Relaxed surfaces of GeNi2Al3 (Pn-3m)

Miller indices refer to the conventional cell with roughly a = 5.6 Å. A slab's termination, or an adsorbate's site, needn't be the most stable one. Unless it was free, the lattice is the bulk crystal's, which may come from another functional.

A (111) slab (24 Al, 8 Ge and 16 Ni atoms), relaxed in r2SCAN:
48
Lattice="7.9404 0 0 3.9702 6.8766 0 0 0 25.3258" pbc="T T F"
Ge 0 0 7.153
Al 5.966 3.445 7.175
Al 9.915 3.445 7.175
Al 7.94 6.864 7.175
Ni 1.978 1.142 7.814
Ni 5.962 1.142 7.814
Ni 3.97 4.593 7.814
Ni 7.94 4.584 7.862
Ge 3.97 2.292 8.565
Al 7.94 2.28 8.622
Al 5.944 5.737 8.622
Al 9.936 5.737 8.622
Al 1.986 1.147 10.225
Al 5.954 1.147 10.225
Al 3.97 4.583 10.225
Ge 7.94 4.584 10.27
Ni 3.97 2.292 11.037
Ni 7.94 2.287 11.057
Ni 5.951 5.733 11.057
Ni 9.93 5.733 11.057
Ge 0 0 11.818
Al 3.97 0.003 11.842
Al 1.988 3.437 11.842
Al 5.953 3.437 11.842
Ge 3.97 2.292 13.508
Al 7.94 2.289 13.484
Al 5.953 5.732 13.484
Al 9.928 5.732 13.484
Ni 0 0 14.289
Ni 3.97 0.005 14.269
Ni 1.99 3.436 14.269
Ni 5.951 3.436 14.269
Al 1.984 1.145 15.101
Al 5.957 1.145 15.101
Al 3.97 4.586 15.101
Ge 7.94 4.584 15.056
Al 3.97 0.013 16.704
Al 1.996 3.432 16.704
Al 5.944 3.432 16.704
Ge 0 0 16.761
Ni 1.992 1.15 17.512
Ni 5.948 1.15 17.512
Ni 3.97 4.576 17.512
Ni 7.94 4.584 17.464
Ge 3.97 2.292 18.172
Al 7.94 2.305 18.151
Al 5.966 5.724 18.151
Al 9.915 5.724 18.151

A (110) slab (18 Al, 6 Ge and 12 Ni atoms), relaxed in r2SCAN with the first 12 atoms held:
36
Lattice="5.6147 0 0 0 7.9404 0 0 0 23.9055" pbc="T T F"
Al 0 0 10.96
Ge 2.807 0 10.96
Ni 4.211 1.985 10.96
Ge 0 3.97 10.96
Al 2.807 3.97 10.96
Ni 4.211 5.955 10.96
Ni 1.404 0 12.945
Al 0 1.985 12.945
Al 2.807 1.985 12.945
Ni 1.404 3.97 12.945
Al 0 5.955 12.945
Al 2.807 5.955 12.945
Ge 5.539 0 7.028
Ni 4.211 1.985 7.012
Ge 2.883 3.97 7.028
Ni 4.211 5.955 7.012
Al 2.818 0 7.082
Al 5.604 3.97 7.082
Ni 1.397 0 8.976
Al 2.818 2.002 8.969
Al 5.604 1.968 8.969
Ni 1.41 3.97 8.976
Al 2.818 5.939 8.969
Al 5.604 5.972 8.969
Al 2.804 0 14.921
Ge 5.602 0 14.917
Al 0.003 3.97 14.921
Ge 2.82 3.97 14.917
Ni 4.211 1.985 14.952
Ni 4.211 5.955 14.952
Ni 1.398 0 16.844
Ni 1.41 3.97 16.844
Al 0.036 1.982 16.853
Al 2.771 1.988 16.853
Al 0.036 5.958 16.853
Al 2.771 5.952 16.853

A (221) slab (36 Al, 12 Ge and 24 Ni atoms), relaxed in r2SCAN with the first 28 atoms held:
72
Lattice="7.9404 0 0 3.9702 11.9106 0 0 0 25.2094" pbc="T T F"
Al 0 0 10.733
Ge 3.97 0 10.733
Al 1.985 5.955 10.733
Al 5.955 5.955 10.733
Ni 1.985 1.323 11.201
Ni 5.955 1.323 11.201
Al 3.97 2.647 11.669
Ge 7.94 2.647 11.669
Al 5.955 8.602 11.669
Al 9.925 8.602 11.669
Ni 3.97 9.925 12.137
Ni 7.94 9.925 12.137
Ge 3.97 5.294 12.605
Al 7.94 5.294 12.605
Al 5.955 11.249 12.605
Al 9.925 11.249 12.605
Ni 5.955 6.617 13.073
Ni 9.925 6.617 13.073
Al 1.985 1.985 13.54
Al 5.955 1.985 13.54
Al 3.97 7.94 13.54
Ge 7.94 7.94 13.54
Ni 3.97 3.308 14.008
Ni 7.94 3.308 14.008
Al 1.985 4.632 14.476
Al 5.955 4.632 14.476
Ge 3.97 10.587 14.476
Al 7.94 10.587 14.476
Ge 7.94 1.451 7.136
Al 3.97 1.427 7.208
Ni 1.975 2.744 7.491
Ni 5.964 2.742 7.492
Ge 3.968 4.022 7.914
Al 7.939 4.04 8.029
Al 5.963 10.008 8.142
Al 9.919 10.007 8.139
Ni 3.97 11.304 8.411
Ni 7.941 11.297 8.439
Al 1.958 0.731 8.836
Al 5.982 0.73 8.838
Al 3.971 6.593 8.891
Ge 7.942 6.662 8.896
Ni 5.95 7.917 9.329
Ni 9.932 7.917 9.33
Al 2.002 3.322 9.797
Al 5.938 3.323 9.797
Ge 3.971 9.232 9.751
Al 7.94 9.235 9.792
Ni 3.97 4.631 10.295
Ni 7.941 4.635 10.311
Ni 5.956 11.907 14.947
Ni 9.925 11.908 14.947
Ge 3.97 1.309 15.399
Al 7.941 1.316 15.414
Al 5.944 7.302 15.421
Al 9.935 7.302 15.421
Ni 3.969 8.602 15.848
Ni 7.94 8.6 15.845
Al 5.951 9.901 16.276
Al 9.927 9.902 16.277
Al 3.97 3.975 16.353
Ge 7.941 3.994 16.364
Ni 1.987 5.29 16.793
Ni 5.952 5.29 16.794
Ge 3.969 6.573 17.103
Al 7.94 6.581 17.101
Al 2.002 0.646 17.245
Al 5.942 0.645 17.245
Ni 3.97 1.986 17.686
Ni 7.941 1.971 17.698
Al 1.973 3.247 18.043
Al 5.967 3.245 18.041

A (311) slab (42 Al, 14 Ge and 28 Ni atoms), relaxed in r2SCAN:
84
Lattice="7.9404 0 0 3.9702 13.1676 0 0 0 24.9838" pbc="T T F"
Ge 7.293 0.06 7.003
Ni 8.104 2.141 7.413
Ge 7.964 4.501 7.536
Ni 3.86 2.101 7.601
Ni 9.965 8.618 7.636
Ni 6.068 8.546 7.66
Al 4.038 7.056 7.77
Al 2.016 0.458 7.854
Al 4.071 4.445 7.885
Al 8.028 6.982 7.862
Al 6.021 10.967 7.93
Al 10.016 11.152 7.864
Al 6.07 2.869 8.541
Al 1.956 3.096 8.645
Ge 8.037 9.565 8.621
Al 4.017 9.508 8.664
Ni 2.073 5.537 8.796
Ni 6.048 5.466 8.844
Ni 7.945 12.011 8.897
Ni 4.098 11.945 8.973
Ge 4.125 1.111 9.635
Al 7.947 1.161 9.575
Al 6.03 7.694 9.768
Al 10.022 7.733 9.751
Al 10.009 12.512 10.298
Ge 4.049 5.941 10.374
Al 8.047 5.891 10.353
Al 6.013 12.503 10.396
Ni 2.069 1.776 10.68
Ni 6.04 1.809 10.774
Ni 4.061 8.357 10.842
Ni 8.031 8.4 10.819
Al 6.047 4.199 11.087
Al 8.027 10.8 11.141
Al 2.071 4.199 11.154
Ge 4.06 10.751 11.188
Al 4.038 2.396 12.003
Ge 8.029 2.401 12.015
Al 6.051 8.979 12.12
Al 10.01 8.992 12.119
Ni 4.058 4.778 12.464
Ni 8.028 4.778 12.464
Ni 6.043 11.361 12.464
Ni 10.013 11.361 12.464
Al 2.065 0.576 12.809
Al 6.046 0.563 12.81
Al 4.078 7.159 12.925
Ge 8.028 7.154 12.914
Ge 8.027 11.972 13.741
Al 2.069 5.356 13.842
Al 6.045 5.356 13.774
Al 4.059 11.923 13.788
Ni 4.055 1.198 14.086
Ni 8.026 1.156 14.11
Ni 10.016 7.746 14.154
Ni 6.047 7.779 14.249
Al 6.074 10.22 14.533
Ge 4.067 3.615 14.555
Al 8.01 3.664 14.576
Al 10.018 10.211 14.631
Al 6.034 1.822 15.178
Al 2.086 1.862 15.161
Ge 3.991 8.444 15.293
Al 8.109 8.394 15.354
Ni 4.141 10.712 16.032
Ni 7.988 10.778 15.956
Ni 6.043 4.018 16.132
Ni 2.068 4.089 16.084
Al 4.099 0.048 16.265
Al 6.16 6.459 16.284
Ge 4.049 13.158 16.307
Al 2.046 6.686 16.387
Al 4.045 5.11 17.044
Al 6.065 11.756 16.999
Al 8.028 2.573 17.067
Al 6.1 9.097 17.075
Al 10.01 11.571 17.064
Al 4.078 2.5 17.159
Ni 6.091 0.937 17.292
Ni 2.048 1.009 17.269
Ni 4.257 7.455 17.328
Ge 8.093 5.054 17.393
Ni 7.952 7.414 17.515
Ge 8.763 9.495 17.925
